Relaxed point defects in Ca3Si2O7 (P21/c)

Each is one defect in a periodic cell, named by the atoms that it adds and removes. Nearby atoms may have rearranged, and its site needn't be the most stable one. Unless it was free, the lattice is the bulk crystal's, which may come from another functional.

Ga in place of one Si atom (Ca24GaO56Si15, atomic moments summing to 0.9 μB), loosely relaxed in r2SCAN:
96
Lattice="5.2063 0 -9.1866 7.8582 -8.89 0.0058 -7.8582 -8.89 -0.0058" pbc="T T T"
Ca 7.473 -3.903 -9.099
Ca 7.475 -12.871 -9.027
O 5.316 -14.852 -8.537
O 5.29 -5.892 -8.545
Si 4.575 -11.455 -8.392
O 0.475 -7.998 -8.38
Si 4.649 -2.543 -8.393
O 4.533 -9.838 -8.295
O 8.285 -7.994 -8.35
O 4.497 -0.936 -8.302
O 3.166 -12.033 -7.86
O 1.191 -5.379 -7.86
O 9.033 -5.353 -7.889
O 3.286 -3.23 -7.903
Ca 2.17 -9.725 -7.718
Ca 10.056 -9.687 -7.673
Ca -1.861 -8.246 -7.667
Ca 5.954 -8.19 -7.626
O 8.405 -11.319 -7.485
O 0.419 -11.193 -7.543
O 5.755 -12.107 -7.444
Si 0.754 -6.83 -7.307
Si 8.6 -6.797 -7.315
O 5.826 -3.078 -7.342
Si -0.789 -11.25 -6.47
Ga 6.952 -11.153 -6.384
O 1.995 -7.52 -6.409
O 9.836 -7.516 -6.427
O -0.483 -6.803 -6.267
O 7.391 -6.689 -6.247
Ca 5.629 -14.208 -6.143
Ca 1.821 -12.671 -6.131
Ca 1.938 -3.778 -6.139
O -3.306 -7.64 -5.956
Ca 5.651 -5.241 -6.047
O -1.207 -9.796 -5.916
O 4.566 -7.594 -5.918
O 6.598 -9.536 -5.801
O 3.319 -14.262 -5.5
Si 3.185 -15.869 -5.417
O 7.45 -12.651 -5.438
O -0.483 -12.42 -5.409
Si 3.192 -6.968 -5.388
O 3.326 -5.362 -5.445
O 2.567 -1.466 -5.266
O 2.442 -10.323 -5.239
Ca 0.38 -8.398 -4.693
Ca 8.175 -8.277 -4.645
Ca -3.032 -9.402 -4.529
Ca 4.786 -9.344 -4.458
O 2.765 -16.327 -3.911
O 2.796 -7.464 -3.888
O -2.139 -5.309 -3.835
O 5.673 -5.348 -3.76
Si 2.034 -1.889 -3.784
O 1.875 -12.422 -3.682
Si 2.008 -10.814 -3.748
O 1.903 -3.498 -3.683
O 0.625 -10.157 -3.256
O 8.478 -10.141 -3.348
O -1.435 -7.962 -3.323
O 6.363 -7.98 -3.232
Ca -0.483 -12.503 -3.122
Ca -0.398 -3.604 -3.081
Ca 3.381 -13.996 -3.049
O -2.225 -10.997 -3.001
Ca 3.379 -5.098 -3.02
O 5.672 -11.025 -2.941
Si -1.826 -6.498 -2.778
O 3.194 -10.284 -2.697
O -4.684 -10.232 -2.701
Si 5.987 -6.512 -2.692
O -0.565 -14.721 -1.897
Si -3.395 -10.951 -1.886
Si 4.468 -10.989 -1.853
O -0.565 -5.799 -1.917
O -3.034 -6.549 -1.699
Ca -0.773 -9.551 -1.551
Ca 7.095 -9.56 -1.562
O 4.799 -6.543 -1.596
Ca -4.76 -8.059 -1.476
Ca 3.071 -8.067 -1.443
O 1.992 -14.602 -1.294
O -3.794 -12.41 -1.325
O 4.065 -12.449 -1.295
O 1.982 -5.688 -1.294
O 0.753 -16.882 -0.946
O 0.726 -7.956 -0.919
Si 0.601 -15.276 -0.843
O -3.056 -9.784 -0.827
O 4.778 -9.822 -0.783
Si 0.59 -6.35 -0.839
O -0.328 -11.928 -0.739
O -0.084 -2.98 -0.706
Ca -2.2 -13.824 -0.094
Ca -2.211 -5.011 -0.093

Ga in place of one Si atom (Ca24GaO56Si15, charge +2, atomic moments summing to 0.9 μB), loosely relaxed in r2SCAN:
96
Lattice="5.2063 0 -9.1866 7.8582 -8.89 0.0058 -7.8582 -8.89 -0.0058" pbc="T T T"
Ca 7.493 -12.682 -9.117
Ca 7.387 -3.982 -9.088
O 5.233 -5.855 -8.673
O 8.159 -7.926 -8.507
O 5.317 -14.817 -8.412
Si 4.611 -2.478 -8.387
Si 4.656 -11.438 -8.307
O 0.441 -7.975 -8.329
O 4.454 -0.868 -8.258
O 4.494 -9.834 -8.234
Ca 9.952 -9.639 -7.94
O 1.11 -5.318 -7.852
O 3.243 -3.17 -7.899
O 9.11 -5.426 -7.802
O 3.364 -12.177 -7.688
Ca 2.16 -9.686 -7.661
Ca -1.824 -8.212 -7.688
Ca 5.893 -8.131 -7.725
O 0.469 -11.287 -7.579
O 8.369 -11.117 -7.461
O 5.941 -11.912 -7.353
Si 8.544 -6.872 -7.353
O 5.813 -3.022 -7.359
Si 0.772 -6.796 -7.288
Si -0.754 -11.245 -6.527
O 9.631 -7.795 -6.496
O 2.07 -7.475 -6.483
Si 7.124 -11.152 -6.433
O 7.295 -6.687 -6.338
Ca 5.988 -13.986 -6.165
Ca 1.746 -12.704 -6.205
O -0.407 -6.78 -6.17
Ca 1.858 -3.778 -6.183
O -1.087 -9.751 -6.012
Ca 5.626 -5.196 -6.032
O 6.611 -9.725 -5.911
O 4.613 -7.579 -5.888
O -3.356 -7.603 -5.834
O 4.069 -15.174 -5.673
O 3.325 -5.331 -5.456
O -0.531 -12.376 -5.402
O 7.444 -12.335 -5.375
Si 3.222 -6.94 -5.407
O 2.368 -10.302 -5.301
Ga 2.796 -16.913 -5.05
O 2.855 -1.033 -5.015
Ca 4.719 -9.442 -4.561
Ca 0.517 -8.354 -4.627
Ca 7.841 -8.181 -4.644
Ca -2.636 -9.669 -4.433
O 1.939 -12.509 -3.861
O 2.745 -7.461 -3.938
O -2.362 -5.429 -3.933
Si 1.981 -10.883 -3.831
O 2.033 -3.319 -3.85
O 5.708 -5.353 -3.749
Si 2.102 -1.726 -3.682
O 2.26 -16.193 -3.547
O 8.503 -10.025 -3.385
O -1.476 -8.007 -3.36
O 0.581 -10.288 -3.291
O 6.202 -7.994 -3.165
Ca -0.448 -12.59 -3.093
Ca -0.341 -3.507 -3.115
Ca 3.271 -14.113 -2.955
O 5.686 -11.034 -3.039
Ca 3.392 -4.999 -3.041
O -2.24 -11.13 -2.848
O 3.17 -10.347 -2.803
Si -1.92 -6.544 -2.825
Si 5.908 -6.501 -2.634
O -4.713 -10.227 -2.473
O -0.653 -5.755 -2.064
Si 4.477 -10.996 -1.968
O -0.657 -14.737 -1.779
Si -3.411 -10.984 -1.723
O -3.074 -6.599 -1.693
Ca 7.095 -9.512 -1.561
Ca 3.026 -8.04 -1.57
O 4.687 -6.464 -1.587
Ca -0.75 -9.613 -1.499
O 1.874 -5.597 -1.451
O 4.089 -12.44 -1.356
Ca -4.827 -8.072 -1.387
O 1.909 -14.486 -1.202
O -3.829 -12.439 -1.188
O 0.659 -7.913 -1.066
Si 0.513 -6.307 -0.979
O 4.761 -9.779 -0.947
O 0.719 -16.831 -0.84
Si 0.559 -15.223 -0.744
O -2.988 -9.81 -0.72
O -0.131 -2.896 -0.709
O -0.164 -11.907 -0.632
Ca -2.238 -4.98 -0.114
Ca -2.211 -13.85 -0.038

Na in place of one Ca atom (Ca23NaO56Si16, charge -1), loosely relaxed in r2SCAN:
96
Lattice="5.2063 0 -9.1866 7.8582 -8.89 0.0058 -7.8582 -8.89 -0.0058" pbc="T T T"
Na 7.66 -12.821 -9.061
Ca 7.439 -3.93 -9.109
O 5.207 -14.848 -8.517
O 5.381 -5.887 -8.535
Si 4.574 -11.414 -8.383
O 8.297 -7.971 -8.376
Si 4.627 -2.531 -8.377
O 4.476 -9.799 -8.305
O 0.458 -8.012 -8.334
O 4.504 -0.923 -8.284
O 9.007 -5.336 -7.871
O 3.249 -3.194 -7.89
O 3.233 -12.055 -7.756
O 1.279 -5.41 -7.813
Ca 2.143 -9.73 -7.705
Ca 10.029 -9.697 -7.738
Ca 5.984 -8.233 -7.663
Ca -1.894 -8.202 -7.643
O 5.844 -11.944 -7.454
O 0.397 -11.213 -7.546
O 8.346 -11.158 -7.494
Si 0.769 -6.828 -7.282
Si 8.609 -6.796 -7.319
O 5.797 -3.086 -7.321
Si -0.808 -11.258 -6.467
Si 7.063 -11.252 -6.532
O 9.862 -7.506 -6.45
O 1.978 -7.57 -6.361
O -0.475 -6.753 -6.246
O 7.396 -6.754 -6.244
Ca 1.822 -3.782 -6.171
Ca 5.651 -14.123 -6.104
Ca 1.81 -12.677 -6.108
Ca 5.651 -5.272 -6.058
O -1.215 -9.799 -5.91
O 6.625 -9.804 -5.944
O -3.293 -7.63 -5.907
O 4.578 -7.624 -5.946
O 3.315 -14.248 -5.477
O 7.325 -12.435 -5.458
O 3.312 -5.378 -5.47
Si 3.189 -15.853 -5.404
O -0.498 -12.425 -5.403
Si 3.208 -6.987 -5.394
O 2.418 -10.337 -5.237
O 2.534 -1.448 -5.241
Ca 0.338 -8.408 -4.687
Ca 8.218 -8.363 -4.695
Ca -3.073 -9.419 -4.529
Ca 4.831 -9.405 -4.522
O 2.72 -16.339 -3.92
O 2.85 -7.47 -3.88
O -2.171 -5.354 -3.801
O 5.679 -5.348 -3.771
Si 2.009 -1.918 -3.77
O 1.856 -12.426 -3.673
Si 1.997 -10.82 -3.738
O 1.866 -3.527 -3.704
O 8.468 -10.148 -3.325
O -1.453 -7.987 -3.298
O 6.409 -7.971 -3.29
O 0.621 -10.15 -3.241
Ca -0.491 -3.616 -3.183
Ca -0.489 -12.495 -3.102
Ca 3.346 -13.997 -2.981
O -2.256 -11.001 -3
O 5.692 -10.959 -2.994
Ca 3.392 -5.1 -3.042
O -4.715 -10.26 -2.683
O 3.205 -10.289 -2.719
Si -1.856 -6.526 -2.746
Si 6.024 -6.514 -2.711
O -0.543 -14.699 -1.908
Si -3.419 -10.966 -1.873
Si 4.501 -10.98 -1.891
O -0.588 -5.819 -1.885
O -3.051 -6.591 -1.657
Ca 7.106 -9.549 -1.559
O 4.839 -6.56 -1.609
Ca -0.809 -9.55 -1.546
Ca 3.093 -8.07 -1.469
O 4.193 -12.462 -1.373
Ca -4.81 -8.046 -1.434
O -3.81 -12.427 -1.315
O 1.987 -5.709 -1.34
O 2.007 -14.613 -1.23
O 0.723 -16.854 -0.894
O 0.727 -7.973 -0.922
Si 0.599 -15.232 -0.8
O -3.09 -9.8 -0.813
O 4.803 -9.798 -0.832
Si 0.603 -6.364 -0.848
O -0.471 -11.899 -0.737
O -0.099 -2.978 -0.682
Ca -2.181 -13.81 -0.071
Ca -2.252 -4.971 -0.105

Na in place of one Ca atom (Ca23NaO56Si16, charge +1), loosely relaxed in r2SCAN:
96
Lattice="5.2063 0 -9.1866 7.8582 -8.89 0.0058 -7.8582 -8.89 -0.0058" pbc="T T T"
Ca 7.351 -3.892 -9.158
Na 8.067 -12.567 -8.936
O 4.719 -10.077 -8.557
O 5.36 -5.863 -8.526
O 4.682 -15.006 -8.392
O 0.493 -8.043 -8.393
O 8.301 -7.977 -8.385
Si 4.631 -2.482 -8.428
O 4.559 -0.862 -8.406
Si 4.741 -11.651 -8.304
O 3.291 -12.184 -7.928
O 1.287 -5.419 -7.87
O 3.242 -3.115 -7.925
O 8.837 -5.329 -7.805
Ca 2.195 -9.752 -7.725
Ca 10.053 -9.646 -7.732
Ca 6.01 -8.349 -7.667
O 0.436 -11.203 -7.599
Ca -1.903 -8.172 -7.621
O 8.356 -11.088 -7.373
O 5.799 -3.028 -7.37
Si 0.772 -6.845 -7.35
Si 8.534 -6.824 -7.286
O 5.888 -12.087 -7.248
Si -0.777 -11.246 -6.53
Si 7.109 -11.28 -6.382
O 1.933 -7.6 -6.393
O 9.83 -7.474 -6.428
O -0.502 -6.755 -6.345
Ca 1.83 -12.687 -6.159
O 7.317 -6.855 -6.225
Ca 5.631 -5.297 -6.149
Ca 1.88 -3.763 -6.14
Ca 5.668 -14.161 -6.016
O 4.511 -7.729 -6.047
O -1.169 -9.794 -5.939
O 6.583 -9.846 -5.863
O -3.32 -7.687 -5.84
O 3.347 -14.245 -5.481
O -0.487 -12.442 -5.49
Si 3.186 -7.039 -5.45
O 3.303 -5.43 -5.527
Si 3.172 -15.854 -5.387
O 7.44 -12.458 -5.339
O 2.472 -10.429 -5.296
O 2.575 -1.425 -5.238
Ca 0.344 -8.378 -4.705
Ca 8.235 -8.349 -4.665
Ca -3.003 -9.502 -4.55
Ca 4.817 -9.388 -4.494
O 2.66 -16.242 -3.883
O 2.823 -7.522 -3.936
O 5.63 -5.374 -3.861
Si 2.028 -10.858 -3.783
O -2.172 -5.353 -3.776
Si 2.079 -1.884 -3.757
O 1.836 -12.467 -3.698
O 1.902 -3.484 -3.681
Ca -0.491 -12.6 -3.271
O 0.682 -10.135 -3.274
O -1.485 -7.993 -3.287
O 6.428 -7.954 -3.272
O 8.614 -10.038 -3.205
Ca 3.43 -13.956 -3.096
Ca 3.322 -5.141 -3.096
Ca -0.428 -3.628 -3.09
O 5.791 -10.908 -2.971
O -2.103 -11.077 -2.888
O 3.259 -10.355 -2.778
Si 5.916 -6.515 -2.768
O -4.555 -10.27 -2.739
Si -1.896 -6.537 -2.723
O -0.77 -14.61 -1.869
Si 4.563 -10.991 -1.917
Si -3.343 -11.014 -1.849
O -0.648 -5.855 -1.834
O -3.143 -6.57 -1.679
O 4.693 -6.611 -1.72
Ca -0.768 -9.503 -1.629
Ca 7.124 -9.456 -1.583
Ca -4.724 -8.186 -1.478
Ca 3.029 -8.151 -1.493
O 4.279 -12.499 -1.444
O 1.932 -5.687 -1.367
O -3.827 -12.453 -1.321
O 1.026 -16.295 -0.928
O 0.714 -7.972 -0.888
O -3.023 -9.832 -0.8
O 4.787 -9.818 -0.832
Si 0.584 -6.366 -0.826
O -0.097 -2.979 -0.717
Si 0.226 -14.96 -0.614
O 1.089 -13.468 -0.645
O 0.034 -12.373 -0.644
Ca -2.529 -13.976 -0.062
Ca -2.171 -4.981 -0.08

Na in place of one Ca atom (Ca23NaO56Si16, atomic moments summing to 0.9 μB), relaxed in r2SCAN:
96
Lattice="5.2063 0 -9.1866 7.8582 -8.89 0.0058 -7.8582 -8.89 -0.0058" pbc="T T T"
Ca 7.435 -12.792 -9.101
Ca 7.439 -3.908 -9.113
O 5.302 -14.675 -8.555
O 5.334 -5.896 -8.521
Si 4.625 -11.421 -8.359
O 0.503 -7.988 -8.392
O 8.281 -7.976 -8.373
Si 4.625 -2.525 -8.359
O 4.494 -9.812 -8.283
O 4.458 -0.927 -8.299
O 3.24 -12.082 -7.883
O 1.146 -5.352 -7.878
O 9.003 -5.345 -7.873
O 3.251 -3.207 -7.865
Ca 2.153 -9.708 -7.733
Ca 10.011 -9.69 -7.719
O 0.427 -11.212 -7.553
Na -1.89 -8.297 -7.598
Ca 5.982 -8.225 -7.64
O 8.274 -11.205 -7.539
O 5.805 -11.969 -7.315
Si 0.75 -6.817 -7.324
Si 8.6 -6.804 -7.315
O 5.812 -3.062 -7.317
Si -0.776 -11.256 -6.467
Si 7.066 -11.259 -6.458
O 9.864 -7.516 -6.463
O 2.006 -7.518 -6.441
Ca 1.84 -12.665 -6.153
O -0.442 -6.754 -6.238
O 7.395 -6.76 -6.234
Ca 5.642 -14.228 -6.087
Ca 5.661 -5.266 -6.063
Ca 1.834 -3.779 -6.137
O -1.15 -9.825 -5.851
O 6.664 -9.799 -5.901
O -3.291 -7.62 -5.851
O 4.58 -7.633 -5.919
O 3.307 -14.255 -5.487
O 3.318 -5.367 -5.492
Si 3.17 -15.865 -5.404
O -0.462 -12.461 -5.438
O 7.393 -12.433 -5.406
Si 3.202 -6.977 -5.413
O 2.479 -10.343 -5.261
O 2.468 -1.442 -5.264
Ca 0.348 -8.387 -4.699
Ca 8.22 -8.345 -4.659
Ca -2.995 -9.449 -4.569
Ca 4.832 -9.415 -4.511
O 2.652 -16.3 -3.916
O 2.777 -7.452 -3.913
Si 2.016 -10.809 -3.769
O -2.17 -5.361 -3.79
O 5.671 -5.357 -3.782
Si 2.015 -1.904 -3.766
O 1.884 -12.418 -3.692
O 1.885 -3.513 -3.686
O 0.634 -10.153 -3.28
O 8.497 -10.13 -3.258
O -1.453 -7.995 -3.282
O 6.39 -7.99 -3.274
Ca -0.456 -12.523 -3.154
Ca -0.459 -3.629 -3.136
Ca 3.376 -13.995 -3.044
O -2.188 -11.033 -2.967
Ca 3.374 -5.111 -3.044
O 5.669 -11.023 -2.944
O -4.649 -10.252 -2.739
O 3.199 -10.271 -2.725
Si -1.861 -6.536 -2.733
Si 5.997 -6.526 -2.723
O -0.586 -14.7 -1.897
Si -3.39 -10.972 -1.885
Si 4.461 -10.976 -1.867
O -0.606 -5.822 -1.866
O -3.076 -6.579 -1.661
Ca -0.763 -9.56 -1.555
O 4.802 -6.568 -1.63
Ca 7.082 -9.547 -1.521
Ca -4.815 -8.082 -1.466
Ca 3.064 -8.069 -1.468
O 1.976 -14.594 -1.3
O -3.803 -12.427 -1.325
O 4.065 -12.436 -1.305
O 1.965 -5.693 -1.318
O 0.705 -16.835 -0.906
O 0.722 -7.97 -0.908
Si 0.578 -15.232 -0.819
O -3.062 -9.802 -0.829
O 4.766 -9.797 -0.814
Si 0.588 -6.362 -0.829
O -0.114 -11.875 -0.67
O -0.121 -3.007 -0.664
Ca -2.236 -13.865 -0.085
Ca -2.228 -4.988 -0.081

Co in place of one Si atom (Ca24CoO56Si15, charge -1, atomic moments summing to 3.8 μB), loosely relaxed in r2SCAN:
96
Lattice="5.2063 0 -9.1866 7.8582 -8.89 0.0058 -7.8582 -8.89 -0.0058" pbc="T T T"
Ca 7.465 -3.911 -9.11
Ca 7.544 -12.778 -8.996
O 5.226 -14.879 -8.552
O 5.307 -5.898 -8.548
Si 4.596 -11.472 -8.378
O 0.453 -8.019 -8.363
O 8.304 -7.953 -8.369
Si 4.643 -2.541 -8.39
O 4.535 -9.85 -8.29
O 4.505 -0.935 -8.309
O 1.192 -5.397 -7.864
O 9.032 -5.327 -7.881
O 3.291 -3.237 -7.89
O 3.185 -12.038 -7.821
Ca 2.185 -9.74 -7.713
Ca 10.011 -9.698 -7.734
Ca -1.904 -8.213 -7.661
O 8.435 -11.232 -7.601
Ca 5.994 -8.236 -7.637
O 5.804 -12.136 -7.499
O 0.416 -11.193 -7.545
Si 0.743 -6.839 -7.306
Si 8.607 -6.775 -7.314
O 5.829 -3.082 -7.346
Si -0.793 -11.247 -6.474
O 1.971 -7.541 -6.395
O 9.835 -7.495 -6.413
Co 7.067 -11.222 -6.304
O -0.499 -6.795 -6.271
O 7.387 -6.685 -6.256
Ca 1.827 -3.754 -6.166
Ca 5.661 -14.135 -6.08
Ca 1.819 -12.67 -6.125
Ca 5.626 -5.252 -6.07
O -1.217 -9.794 -5.918
O -3.308 -7.641 -5.933
O 4.551 -7.609 -5.944
O 6.665 -9.55 -5.841
O 3.314 -14.244 -5.484
O 3.297 -5.362 -5.478
Si 3.193 -15.85 -5.405
O 7.444 -12.69 -5.378
O -0.488 -12.415 -5.41
Si 3.183 -6.969 -5.4
O 2.439 -10.334 -5.243
O 2.565 -1.453 -5.233
Ca 0.333 -8.391 -4.686
Ca 8.189 -8.281 -4.655
Ca -3.069 -9.42 -4.54
Ca 4.833 -9.373 -4.514
O 2.773 -16.315 -3.898
O 2.791 -7.443 -3.89
O -2.22 -5.369 -3.773
O 5.661 -5.348 -3.782
Si 2.02 -1.899 -3.763
O 1.866 -12.42 -3.672
Si 2 -10.812 -3.749
O 1.889 -3.504 -3.664
O 0.617 -10.15 -3.261
O 8.472 -10.129 -3.344
O -1.47 -7.998 -3.29
O 6.364 -7.978 -3.258
Ca -0.495 -12.498 -3.126
Ca -0.451 -3.653 -3.139
Ca 3.36 -14.004 -3.01
O -2.251 -11.003 -3.007
O 5.673 -11.016 -2.986
Ca 3.374 -5.095 -3.04
O 3.192 -10.276 -2.712
O -4.708 -10.237 -2.667
Si -1.868 -6.54 -2.73
Si 5.995 -6.508 -2.714
O -0.549 -14.711 -1.937
Si -3.408 -10.959 -1.877
Si 4.484 -10.975 -1.885
O -0.579 -5.832 -1.905
Ca 7.107 -9.565 -1.571
O -3.042 -6.592 -1.615
O 4.816 -6.534 -1.608
Ca -0.783 -9.572 -1.534
Ca -4.782 -8.069 -1.45
Ca 3.089 -8.057 -1.458
O -3.801 -12.42 -1.32
O 4.11 -12.439 -1.325
O 1.98 -5.7 -1.308
O 1.984 -14.574 -1.241
O 0.75 -16.87 -0.955
O 0.733 -7.977 -0.924
Si 0.588 -15.261 -0.842
O -0.395 -11.923 -0.754
O -3.059 -9.798 -0.817
O 4.811 -9.786 -0.846
Si 0.595 -6.37 -0.842
O -0.087 -2.987 -0.699
Ca -2.187 -13.816 -0.082
Ca -2.205 -5.006 -0.074

Co in place of one Si atom (Ca24CoO56Si15, charge +1, atomic moments summing to 3.7 μB), loosely relaxed in r2SCAN:
96
Lattice="5.2063 0 -9.1866 7.8582 -8.89 0.0058 -7.8582 -8.89 -0.0058" pbc="T T T"
Ca 7.382 -12.86 -9.1
Ca 7.461 -3.923 -9.099
O 5.354 -14.822 -8.53
O 5.344 -5.881 -8.527
O 0.447 -7.963 -8.373
O 8.272 -7.997 -8.355
Si 4.628 -2.528 -8.394
Si 4.599 -11.436 -8.346
O 4.51 -9.828 -8.253
O 4.511 -0.918 -8.316
O 3.194 -12.071 -7.891
O 8.999 -5.358 -7.876
O 1.138 -5.325 -7.852
O 3.239 -3.18 -7.909
Ca 2.145 -9.705 -7.727
Ca 10.107 -9.626 -7.71
Ca -1.854 -8.239 -7.659
Ca 5.943 -8.165 -7.683
O 0.416 -11.201 -7.551
O 8.36 -11.193 -7.467
O 5.808 -3.071 -7.351
O 5.725 -12.08 -7.281
Si 0.743 -6.794 -7.304
Si 8.592 -6.811 -7.31
Si -0.796 -11.251 -6.482
O 9.86 -7.522 -6.46
O 2.005 -7.497 -6.443
Co 7.093 -11.258 -6.344
O -0.471 -6.775 -6.236
O 7.402 -6.753 -6.216
Ca 5.6 -14.244 -6.1
Ca 1.821 -12.667 -6.141
Ca 1.957 -3.789 -6.147
Ca 5.683 -5.253 -6.048
O -1.199 -9.794 -5.921
O 6.66 -9.676 -5.919
O -3.297 -7.647 -5.921
O 4.582 -7.644 -5.932
O 3.308 -14.266 -5.496
O 3.359 -5.372 -5.483
Si 3.182 -15.873 -5.419
O 7.493 -12.623 -5.434
O -0.493 -12.429 -5.426
Si 3.214 -6.978 -5.419
O 2.512 -1.467 -5.288
O 2.462 -10.325 -5.246
Ca 0.374 -8.372 -4.68
Ca 8.274 -8.22 -4.575
Ca -3.003 -9.431 -4.519
Ca 4.74 -9.368 -4.461
O 2.71 -16.335 -3.928
O 2.799 -7.469 -3.921
Si 1.997 -10.808 -3.758
O 5.68 -5.351 -3.766
O -2.149 -5.325 -3.807
Si 2.014 -1.911 -3.797
O 1.87 -12.416 -3.694
O 1.862 -3.523 -3.719
O 8.465 -10.147 -3.357
O 0.614 -10.149 -3.274
O -1.454 -7.974 -3.297
O 6.376 -7.99 -3.271
Ca -0.468 -12.517 -3.143
Ca 3.371 -13.987 -3.049
O -2.196 -11.018 -2.954
O 5.647 -11.036 -2.96
Ca 3.378 -5.104 -3.042
Ca -0.434 -3.633 -3.031
Si -1.856 -6.512 -2.751
O -4.678 -10.269 -2.734
O 3.183 -10.266 -2.709
Si 5.985 -6.528 -2.711
O -0.596 -14.721 -1.872
Si -3.404 -10.972 -1.877
Si 4.45 -10.98 -1.86
O -0.608 -5.802 -1.87
O -3.072 -6.554 -1.682
Ca 7.083 -9.558 -1.571
O 4.788 -6.57 -1.624
Ca -0.776 -9.557 -1.55
Ca -4.778 -8.071 -1.463
Ca 3.053 -8.065 -1.454
O 1.972 -14.596 -1.324
O -3.802 -12.433 -1.322
O 4.032 -12.429 -1.285
O 1.963 -5.687 -1.333
O 0.737 -16.88 -0.945
O 0.707 -7.956 -0.917
Si 0.594 -15.275 -0.845
O -3.086 -9.793 -0.825
O 4.778 -9.807 -0.803
Si 0.585 -6.346 -0.838
O -0.134 -2.991 -0.706
O -0.108 -11.902 -0.641
Ca -2.239 -13.87 -0.085
Ca -2.26 -4.988 -0.09

Co in place of one Si atom (Ca24CoO56Si15, charge +3, atomic moments summing to 1.8 μB), relaxed in r2SCAN:
96
Lattice="5.2063 0 -9.1866 7.8582 -8.89 0.0058 -7.8582 -8.89 -0.0058" pbc="T T T"
Ca 7.445 -12.81 -9.091
Ca 7.409 -3.876 -9.136
O 5.398 -14.803 -8.504
O 5.32 -5.901 -8.537
O 8.286 -7.969 -8.37
Si 4.614 -2.525 -8.361
Si 4.619 -11.438 -8.342
O 4.494 -9.828 -8.282
O 0.452 -7.99 -8.332
O 4.495 -0.91 -8.277
O 8.989 -5.306 -7.89
O 3.223 -3.174 -7.883
O 3.246 -12.094 -7.822
Ca 10.002 -9.752 -7.756
O 1.131 -5.346 -7.849
Ca 2.151 -9.688 -7.699
Ca -1.812 -8.245 -7.702
O 0.397 -11.188 -7.559
Ca 5.959 -8.225 -7.641
O 8.273 -11.2 -7.535
Si 8.569 -6.753 -7.357
O 5.819 -11.972 -7.321
Si 0.747 -6.803 -7.28
O 5.789 -3.073 -7.319
O 9.882 -7.562 -6.585
Si -0.812 -11.24 -6.481
Si 7.066 -11.245 -6.461
O 2.005 -7.506 -6.425
Ca 1.748 -12.625 -6.181
O -0.474 -6.783 -6.212
O 7.422 -6.73 -6.227
Ca 5.77 -14.094 -6.072
Ca 1.834 -3.776 -6.137
Ca 5.664 -5.239 -6.04
O -1.207 -9.776 -5.93
O 6.639 -9.791 -5.912
O -3.236 -7.632 -5.863
O 4.582 -7.62 -5.912
O 3.326 -14.233 -5.556
O 3.325 -5.363 -5.463
Co 3.169 -15.881 -5.433
O -0.498 -12.403 -5.412
O 7.388 -12.417 -5.4
Si 3.201 -6.972 -5.403
O 2.446 -10.307 -5.263
O 2.508 -1.375 -5.245
Ca 0.374 -8.377 -4.659
Ca 8.102 -8.402 -4.711
Ca -2.962 -9.56 -4.5
Ca 4.8 -9.44 -4.521
O 2.62 -16.268 -3.924
O 2.77 -7.466 -3.908
O 1.919 -12.437 -3.761
Si 2.016 -10.82 -3.774
O -2.206 -5.39 -3.818
O 5.695 -5.356 -3.76
Si 2.033 -1.874 -3.762
O 1.909 -3.483 -3.703
O 0.625 -10.196 -3.266
O 8.498 -10.121 -3.277
O -1.487 -8.023 -3.298
O 6.364 -8.002 -3.27
Ca -0.447 -12.55 -3.133
Ca -0.44 -3.63 -3.127
Ca 3.426 -13.94 -2.977
O 5.669 -11.036 -2.96
Ca 3.385 -5.086 -3.034
O -2.19 -11.055 -2.928
Si -1.871 -6.553 -2.75
O 3.201 -10.287 -2.735
O -4.64 -10.227 -2.718
Si 5.995 -6.537 -2.707
Si 4.47 -10.976 -1.873
O -0.611 -5.838 -1.896
O -0.597 -14.736 -1.849
Si -3.398 -10.975 -1.849
O -3.081 -6.583 -1.67
O 4.786 -6.565 -1.627
Ca -0.77 -9.578 -1.547
Ca 7.092 -9.546 -1.549
Ca 3.069 -8.086 -1.487
Ca -4.747 -8.106 -1.366
O 1.983 -14.591 -1.338
O -3.814 -12.429 -1.3
O 4.074 -12.429 -1.291
O 1.955 -5.699 -1.329
O 0.758 -16.87 -0.9
O 0.722 -7.975 -0.903
Si 0.609 -15.259 -0.83
O -3.068 -9.805 -0.794
O 4.785 -9.786 -0.836
Si 0.573 -6.364 -0.848
O -0.168 -11.92 -0.655
O -0.127 -2.983 -0.669
Ca -2.236 -13.842 -0.099
Ca -2.241 -5.005 -0.063
